Relaxed structures: Fm-3m CoSi2(110) on I-42d AgAlSe2(101)

6 cells of CoSi2(110) on 3 of AgAlSe2(101), with [1-10] along [1-3-1]; the film is strained by −2.5% and −4.6% in the plane and +2.7% along its normal. The learned potential PET-MAD placed the film on the substrate, for up to three pairs of terminations. DFT then relaxed up to 6 Å on each side of the interface, with the rest of the substrate held and the rest of the film rigid, and the same atoms of each slab alone.

The interface (24 Ag, 24 Al, 42 Co, 48 Se and 84 Si atoms), relaxed in r2SCAN+rVV10:
222
Lattice="8.9642 6.2045 0 -8.9642 6.2045 0 0 0 46.08" pbc="T T F"
Se -7.383 6.733 6.585
Se -1.407 6.733 6.585
Se 4.569 6.733 6.585
Se -4.319 4.367 7.409
Se 1.657 4.367 7.409
Se -1.331 10.572 7.409
Al 2.615 2.254 7.694
Al -0.373 8.458 7.694
Al 5.603 8.458 7.694
Al -2.96 6.144 8.245
Al 3.016 6.144 8.245
Al 0.028 12.348 8.245
Se -1.349 1.885 8.832
Se -4.338 8.09 8.832
Se 1.639 8.09 8.832
Ag 0.173 3.979 9.538
Ag -2.815 10.183 9.538
Ag 3.161 10.183 9.538
Se -7.697 5.691 10.264
Se -1.721 5.691 10.264
Se 4.255 5.691 10.264
Ag -5.964 7.609 10.851
Ag 0.012 7.609 10.851
Ag 5.988 7.609 10.851
Se -4.482 3.408 11.755
Se 1.494 3.408 11.755
Se -1.494 9.613 11.755
Al -2.988 5.214 12.219
Al 2.988 5.214 12.219
Al 0 11.418 12.219
Se -1.276 0.92 12.873
Se -4.264 7.125 12.873
Se 1.712 7.125 12.873
Al 0 2.831 13.528
Al -2.988 9.036 13.528
Al 2.988 9.036 13.528
Se -1.494 4.637 13.992
Se 4.482 4.637 13.992
Se 1.494 10.842 13.992
Ag -5.976 6.653 14.837
Ag 0 6.653 14.837
Ag 5.976 6.653 14.837
Se 1.276 2.359 15.492
Se -1.712 8.564 15.492
Se 4.264 8.564 15.492
Ag -2.988 4.27 16.147
Ag 2.988 4.27 16.147
Ag 0 10.475 16.147
Se -4.482 6.286 16.992
Se 1.494 6.286 16.992
Se 7.47 6.286 16.992
Al 0 1.887 17.456
Al -2.988 8.092 17.456
Al 2.988 8.092 17.456
Se -1.276 3.798 18.111
Se 4.7 3.798 18.111
Se 1.712 10.003 18.111
Al -5.976 5.709 18.765
Al 0 5.709 18.765
Al 5.976 5.709 18.765
Se 1.494 1.311 19.229
Se -1.494 7.515 19.229
Se 4.482 7.515 19.229
Ag -2.988 3.326 20.075
Ag 2.988 3.326 20.075
Ag 0 9.531 20.075
Se -4.7 5.237 20.729
Se 1.276 5.237 20.729
Se 7.252 5.237 20.729
Ag 0.011 0.941 21.386
Ag 3.121 7.03 21.417
Ag -2.814 6.998 21.485
Se 1.55 9.046 22.149
Se -4.378 9.063 22.134
Se -1.533 2.877 22.334
Al -6.028 4.72 22.626
Al 5.951 4.765 22.649
Al 0.045 4.669 22.722
Se -7.302 6.603 23.391
Se 4.559 6.486 23.511
Se -1.183 6.574 23.532
Al 3.11 2.237 23.914
Al -3.257 2.369 23.968
Al 0.157 8.513 24.032
Se -1.143 10.566 24.17
Se -4.355 4.442 24.254
Se 1.584 3.986 24.465
Se -4.232 7.84 25.625
Ag -8.504 5.944 25.734
Se 1.79 8.067 25.726
Ag -2.209 5.978 25.936
Ag -2.917 10.152 25.869
Se 6.013 7.766 26.255
Ag 3.252 4.995 26.433
Ag 0.226 2.718 26.462
Ag -5.832 4.726 26.459
Co 1.64 6.867 27.799
Co -4.246 8.993 27.761
Co -7.268 6.856 27.934
Co -1.289 11.014 27.928
Si -1.927 2.803 28.042
Co -1.149 4.832 27.984
Si -3.442 4.852 27.989
Si -5.045 6.855 27.997
Si -0.61 6.971 27.992
Co 4.735 8.937 27.959
Si 2.52 8.965 28.039
Si -0.518 0.686 28.118
Si 2.463 2.761 28.053
Si 1.05 4.735 28.091
Si 5.412 4.91 28.107
Si 3.886 6.862 28.106
Si -1.932 8.881 28.054
Si 0.956 10.962 28.083
Si -3.521 7.986 29.834
Co -1.276 1.726 29.91
Si 0.998 1.662 29.924
Si 4.004 3.74 29.87
Si -4.962 3.759 29.915
Si -1.969 5.81 29.906
Si 6.958 5.816 29.915
Si -6.513 5.868 29.911
Co -4.238 5.88 29.864
Si 2.423 5.888 29.92
Co 4.693 5.881 29.947
Si 0.963 7.84 29.872
Si 5.447 7.983 29.938
Co 1.719 9.935 29.9
Si -0.555 10.021 29.902
Si -0.491 3.833 29.963
Co 1.764 3.755 29.975
Co -1.279 7.921 29.984
Si -0.527 0.729 31.848
Si -3.517 4.876 31.827
Si -4.977 6.846 31.828
Co -7.235 6.87 31.838
Co 1.724 6.89 31.838
Co -4.247 8.954 31.806
Si 2.463 8.993 31.849
Co -1.258 11.029 31.838
Si 0.996 10.971 31.834
Si -1.994 2.712 31.852
Si 2.468 2.774 31.886
Co -1.267 4.822 31.861
Si 0.993 4.777 31.865
Si 5.442 4.86 31.86
Si -0.528 6.926 31.865
Si 3.981 6.865 31.87
Si -1.999 8.921 31.875
Co 4.716 8.975 31.853
Co -1.26 1.72 33.777
Si 0.986 1.683 33.777
Si -4.99 3.751 33.777
Si -0.519 3.824 33.777
Co 1.728 3.789 33.777
Si 3.974 3.751 33.777
Si -2.002 5.819 33.777
Si 6.963 5.819 33.777
Si -6.495 5.893 33.777
Co -4.248 5.857 33.777
Si 2.469 5.893 33.777
Co 4.716 5.857 33.777
Co -1.26 7.925 33.777
Si 0.986 7.887 33.777
Si -3.507 7.961 33.777
Si 5.457 7.961 33.777
Si -0.519 10.029 33.777
Co 1.728 9.993 33.777
Si -0.514 0.717 35.666
Si -2.007 2.721 35.665
Si 2.474 2.786 35.666
Co -1.262 4.821 35.725
Si 0.981 4.789 35.665
Si -3.502 4.854 35.666
Si 5.462 4.854 35.666
Co -7.238 6.889 35.725
Si -4.995 6.857 35.665
Si -0.514 6.922 35.666
Co 1.726 6.889 35.725
Si 3.969 6.857 35.665
Si -2.007 8.925 35.665
Co -4.25 8.957 35.725
Si 2.474 8.99 35.666
Co 4.714 8.957 35.725
Co -1.262 11.025 35.725
Si 0.981 10.993 35.665
Co -1.26 1.721 37.541
Co 1.728 3.79 37.541
Co -4.248 5.858 37.541
Co 4.716 5.858 37.541
Co -1.26 7.926 37.541
Co 1.728 9.994 37.541
Si 0.992 1.68 37.655
Si -4.985 3.748 37.655
Si 3.98 3.748 37.655
Si -0.521 3.831 37.654
Si -1.996 5.816 37.655
Si 6.968 5.816 37.655
Si -6.497 5.899 37.654
Si 2.467 5.899 37.654
Si 0.992 7.884 37.655
Si -3.509 7.967 37.654
Si 5.455 7.967 37.654
Si -0.521 10.035 37.654
Si -0.534 0.747 39.506
Si -1.986 2.691 39.509
Si 2.454 2.815 39.506
Co -1.259 4.82 39.549
Si 1.003 4.76 39.509
Si -3.522 4.883 39.506
Si 5.442 4.883 39.506
Si -4.973 6.828 39.509
Si 3.991 6.828 39.509
Co -7.235 6.888 39.549
Co 1.729 6.888 39.549
Si -0.534 6.952 39.506
Si -1.986 8.896 39.509
Co -4.247 8.956 39.549
Si 2.454 9.02 39.506
Co 4.717 8.956 39.549
Co -1.259 11.024 39.549
Si 1.003 10.964 39.509

The strained slab of Fm-3m CoSi2(110) alone (42 Co and 84 Si atoms), relaxed in r2SCAN+rVV10:
126
Lattice="8.9642 6.2045 0 -8.9642 6.2045 0 0 0 25.6" pbc="T T F"
Si -0.539 0.763 7.018
Si -1.973 2.667 7.018
Si 2.449 2.831 7.018
Si 1.015 4.735 7.018
Co -1.256 4.817 6.951
Si -3.527 4.899 7.018
Si 5.437 4.899 7.018
Si -4.961 6.804 7.018
Si 4.003 6.803 7.018
Co -7.232 6.885 6.951
Co 1.732 6.885 6.951
Si -0.539 6.967 7.018
Si -1.973 8.872 7.018
Co -4.244 8.954 6.951
Si 2.449 9.035 7.018
Co 4.72 8.954 6.951
Si 1.015 10.94 7.018
Co -1.256 11.022 6.951
Si 0.995 1.664 8.881
Si -4.981 3.732 8.881
Si 3.983 3.732 8.881
Si -0.519 3.834 8.881
Si -1.993 5.8 8.881
Si 6.971 5.8 8.881
Si -6.495 5.903 8.881
Si 2.469 5.903 8.881
Si 0.995 7.868 8.881
Si -3.507 7.971 8.881
Si 5.457 7.971 8.881
Si -0.519 10.039 8.881
Co -1.256 1.715 8.997
Co 1.732 3.783 8.997
Co -4.244 5.851 8.997
Co 4.72 5.852 8.997
Co -1.256 7.92 8.997
Co 1.732 9.988 8.997
Co -1.256 4.817 10.842
Co -7.232 6.885 10.842
Co 1.732 6.885 10.842
Co -4.244 8.954 10.842
Co 4.72 8.954 10.842
Co -1.256 11.022 10.842
Si -0.517 0.727 10.882
Si -1.995 2.703 10.882
Si 2.471 2.795 10.882
Si 0.993 4.771 10.882
Si -3.505 4.863 10.882
Si 5.459 4.863 10.882
Si -4.984 6.84 10.882
Si 3.981 6.84 10.882
Si -0.517 6.931 10.882
Si -1.995 8.908 10.882
Si 2.471 8.999 10.882
Si 0.993 10.976 10.882
Co -1.256 1.716 12.798
Si 0.99 1.678 12.799
Si -4.986 3.746 12.799
Si 3.978 3.746 12.799
Si -0.515 3.82 12.798
Co 1.732 3.784 12.798
Si -1.998 5.814 12.799
Si 6.966 5.814 12.799
Si -6.491 5.888 12.798
Co -4.245 5.852 12.798
Si 2.473 5.888 12.798
Co 4.72 5.852 12.798
Co -1.256 7.92 12.798
Si 0.99 7.882 12.799
Si -3.503 7.956 12.798
Si 5.461 7.956 12.798
Si -0.515 10.024 12.798
Co 1.732 9.988 12.798
Si -0.51 0.712 14.687
Si -2.003 2.716 14.687
Si 2.478 2.781 14.687
Si -3.498 4.849 14.687
Co -1.258 4.816 14.747
Si 0.985 4.784 14.687
Si 5.466 4.849 14.687
Co -7.235 6.884 14.747
Si -4.992 6.852 14.687
Si -0.51 6.917 14.687
Co 1.73 6.884 14.747
Si 3.973 6.852 14.687
Si -2.003 8.92 14.687
Co -4.247 8.952 14.747
Si 2.478 8.985 14.687
Co 4.718 8.952 14.747
Co -1.258 11.021 14.747
Si 0.985 10.988 14.687
Co -1.256 1.716 16.562
Co 1.732 3.785 16.562
Co -4.244 5.853 16.562
Co 4.72 5.853 16.562
Co -1.256 7.921 16.562
Co 1.732 9.989 16.562
Si 0.995 1.675 16.677
Si -4.981 3.743 16.677
Si 3.984 3.743 16.677
Si -0.517 3.826 16.675
Si -1.993 5.811 16.677
Si 6.972 5.811 16.677
Si -6.493 5.894 16.675
Si 2.471 5.894 16.675
Si 0.995 7.88 16.677
Si -3.505 7.962 16.675
Si 5.459 7.962 16.675
Si -0.517 10.03 16.675
Si -0.53 0.742 18.528
Si -1.982 2.687 18.53
Si 2.458 2.81 18.528
Si 1.006 4.755 18.53
Si -3.518 4.878 18.528
Si 5.446 4.878 18.528
Si -4.97 6.823 18.53
Si 3.994 6.823 18.53
Si -0.53 6.947 18.528
Si -1.982 8.891 18.53
Si 2.458 9.015 18.528
Si 1.006 10.959 18.53
Co -1.255 4.815 18.571
Co -7.231 6.883 18.571
Co 1.733 6.883 18.571
Co -4.243 8.951 18.571
Co 4.721 8.951 18.571
Co -1.255 11.02 18.571

The interface (24 Ag, 24 Al, 42 Co, 48 Se and 84 Si atoms), relaxed in r2SCAN+rVV10:
222
Lattice="8.9642 6.2045 0 -8.9642 6.2045 0 0 0 46.08" pbc="T T F"
Se -2.108 2.917 6.575
Se 3.868 2.917 6.575
Se 0.88 9.122 6.575
Ag -0.241 1.438 7.171
Ag -3.229 7.642 7.171
Ag 2.747 7.642 7.171
Ag -0.334 4.197 7.948
Ag 5.642 4.197 7.948
Ag 2.654 10.402 7.948
Se -7.333 6.631 8.436
Se -1.357 6.631 8.436
Se 4.619 6.631 8.436
Al -2.907 2.38 8.719
Al 3.069 2.38 8.719
Al 0.081 8.584 8.719
Se -4.24 4.245 9.498
Se 1.736 4.245 9.498
Se -1.252 10.45 9.498
Al -2.987 6.187 10.143
Al 2.989 6.187 10.143
Al 0.001 12.392 10.143
Se -1.502 1.778 10.598
Se -4.49 7.982 10.598
Se 1.486 7.982 10.598
Ag 0 3.775 11.443
Ag -2.988 9.979 11.443
Ag 2.988 9.979 11.443
Se -7.688 5.686 12.098
Se -1.712 5.686 12.098
Se 4.264 5.686 12.098
Ag -5.976 7.597 12.753
Ag 0 7.597 12.753
Ag 5.976 7.597 12.753
Se -4.482 3.408 13.598
Se 1.494 3.408 13.598
Se -1.494 9.613 13.598
Al -2.988 5.214 14.062
Al 2.988 5.214 14.062
Al 0 11.418 14.062
Se -1.276 0.92 14.717
Se -4.264 7.125 14.717
Se 1.712 7.125 14.717
Al 0 2.831 15.371
Al -2.988 9.036 15.371
Al 2.988 9.036 15.371
Se -1.494 4.637 15.835
Se 4.482 4.637 15.835
Se 1.494 10.842 15.835
Ag -5.976 6.653 16.681
Ag 0 6.653 16.681
Ag 5.976 6.653 16.681
Se 1.276 2.359 17.335
Se -1.712 8.564 17.335
Se 4.264 8.564 17.335
Ag -2.988 4.27 17.99
Ag 2.988 4.27 17.99
Ag 0 10.475 17.99
Se -4.482 6.286 18.836
Se 1.494 6.286 18.836
Se 7.47 6.286 18.836
Al 0 1.887 19.3
Al -2.988 8.092 19.3
Al 2.988 8.092 19.3
Se -1.276 3.798 19.954
Se 4.7 3.798 19.954
Se 1.712 10.003 19.954
Al -5.976 5.709 20.609
Al 0 5.709 20.609
Al 5.976 5.709 20.609
Se 1.494 1.311 21.073
Se -1.494 7.515 21.073
Se 4.482 7.515 21.073
Ag 2.912 3.395 21.905
Ag -3.023 3.39 21.963
Ag 0.029 9.492 21.958
Se 7.419 5.346 22.462
Se -4.803 5.274 22.614
Se 1.223 5.282 22.587
Ag -2.76 6.831 23.325
Ag 3.216 6.989 23.332
Ag 0.277 0.937 23.395
Se -4.215 9.069 23.765
Se 1.629 9.01 24.01
Se -1.534 2.727 24.065
Al 6.173 4.663 24.347
Al -0.137 4.598 24.46
Al -6.205 4.862 24.549
Se 4.837 6.404 25.334
Se -7.046 6.968 25.429
Se -1.288 6.412 25.468
Al 3.639 2.597 25.841
Se -4.269 4.333 25.835
Se 1.832 4.398 25.822
Se -0.972 10.413 25.869
Al -2.89 2.16 26.017
Al 0.428 8.291 25.996
Co -4.395 3.154 27.903
Co -1.404 5.374 27.869
Co -7.438 7.244 27.857
Co -1.35 11.457 27.93
Si -0.747 1.227 27.987
Si 5.304 5.189 27.979
Si -3.625 5.317 28.021
Si 0.867 5.317 27.983
Co 1.485 7.464 28.004
Co -4.43 9.301 27.977
Si -2.219 9.321 28.044
Si 2.293 9.498 28.046
Si 2.289 3.142 28.086
Si -2.085 3.238 28.094
Si -5.151 7.236 28.095
Si 3.693 7.322 28.052
Si 0.905 11.356 28.127
Si -0.71 7.443 28.196
Co 1.557 4.231 29.846
Co 4.559 6.275 29.823
Si 0.82 2.092 29.879
Si -5.137 4.134 29.897
Si 3.823 4.164 29.906
Si -0.684 4.313 29.877
Si -6.684 6.332 29.893
Si -2.151 6.278 29.926
Si 6.832 6.265 29.873
Si 2.281 6.35 29.912
Si 5.3 8.395 29.887
Si -0.673 10.498 29.915
Co -1.415 2.191 29.953
Co -4.416 6.226 29.951
Si -3.699 8.364 29.955
Co -1.441 8.414 30.044
Si 0.826 8.356 29.996
Co 1.587 10.432 30.063
Co 1.579 1.123 31.837
Co -4.404 3.162 31.84
Si 2.272 3.24 31.824
Si 0.83 5.203 31.835
Co -1.42 5.263 31.837
Si 5.272 5.297 31.817
Co 7.522 5.271 31.847
Si 3.83 7.263 31.82
Si -0.686 1.17 31.852
Si -2.149 3.152 31.87
Co 4.522 3.186 31.863
Si -3.671 5.265 31.879
Si -5.138 7.276 31.857
Co 1.576 7.3 31.878
Si -0.678 7.357 31.889
Si -2.191 9.381 31.915
Si 2.314 9.405 31.91
Si 0.809 11.438 31.908
Co -1.426 2.149 33.787
Si 0.821 2.111 33.787
Si -5.156 4.179 33.787
Co 1.562 4.217 33.787
Si 3.808 4.179 33.787
Si -0.685 4.253 33.787
Si -2.168 6.248 33.787
Si 6.797 6.248 33.787
Si -6.661 6.321 33.787
Co -4.414 6.285 33.787
Si 2.303 6.321 33.787
Co 4.55 6.285 33.787
Si 0.821 8.316 33.787
Si -3.673 8.389 33.787
Co -1.426 8.353 33.787
Si 5.291 8.389 33.787
Co 1.562 10.422 33.787
Si -0.685 10.457 33.787
Si -0.68 1.146 35.676
Co 1.56 1.113 35.735
Si -2.173 3.149 35.675
Co -4.416 3.181 35.735
Si 2.308 3.214 35.676
Co 4.548 3.181 35.735
Co -1.428 5.249 35.735
Si 0.815 5.217 35.675
Co 7.536 5.249 35.735
Si -3.668 5.282 35.676
Si 5.296 5.282 35.676
Si -5.161 7.285 35.675
Co 1.56 7.318 35.735
Si 3.803 7.285 35.675
Si -0.68 7.35 35.676
Si -2.173 9.354 35.675
Si 2.308 9.418 35.676
Si 0.815 11.422 35.675
Co -1.426 2.15 37.551
Co 1.562 4.218 37.551
Co -4.414 6.286 37.551
Co 4.55 6.286 37.551
Co -1.426 8.354 37.551
Co 1.562 10.423 37.551
Si 0.826 2.108 37.665
Si -5.151 4.177 37.665
Si 3.814 4.177 37.665
Si -0.687 4.259 37.664
Si -2.162 6.245 37.665
Si 6.802 6.245 37.665
Si -6.663 6.327 37.664
Si 2.301 6.327 37.664
Si 0.826 8.313 37.665
Si -3.675 8.396 37.664
Si 5.289 8.396 37.664
Si -0.687 10.464 37.664
Si -0.7 1.175 39.516
Si -2.151 3.12 39.519
Si 2.288 3.244 39.516
Si 0.837 5.188 39.519
Si -3.688 5.312 39.516
Si 5.277 5.312 39.516
Si -5.139 7.256 39.519
Si 3.825 7.256 39.519
Si -0.7 7.38 39.516
Si -2.151 9.325 39.519
Si 2.288 9.448 39.516
Si 0.837 11.393 39.519
Co 1.563 1.112 39.559
Co -4.413 3.18 39.559
Co 4.551 3.18 39.559
Co -1.425 5.248 39.559
Co 7.539 5.248 39.559
Co 1.563 7.317 39.559
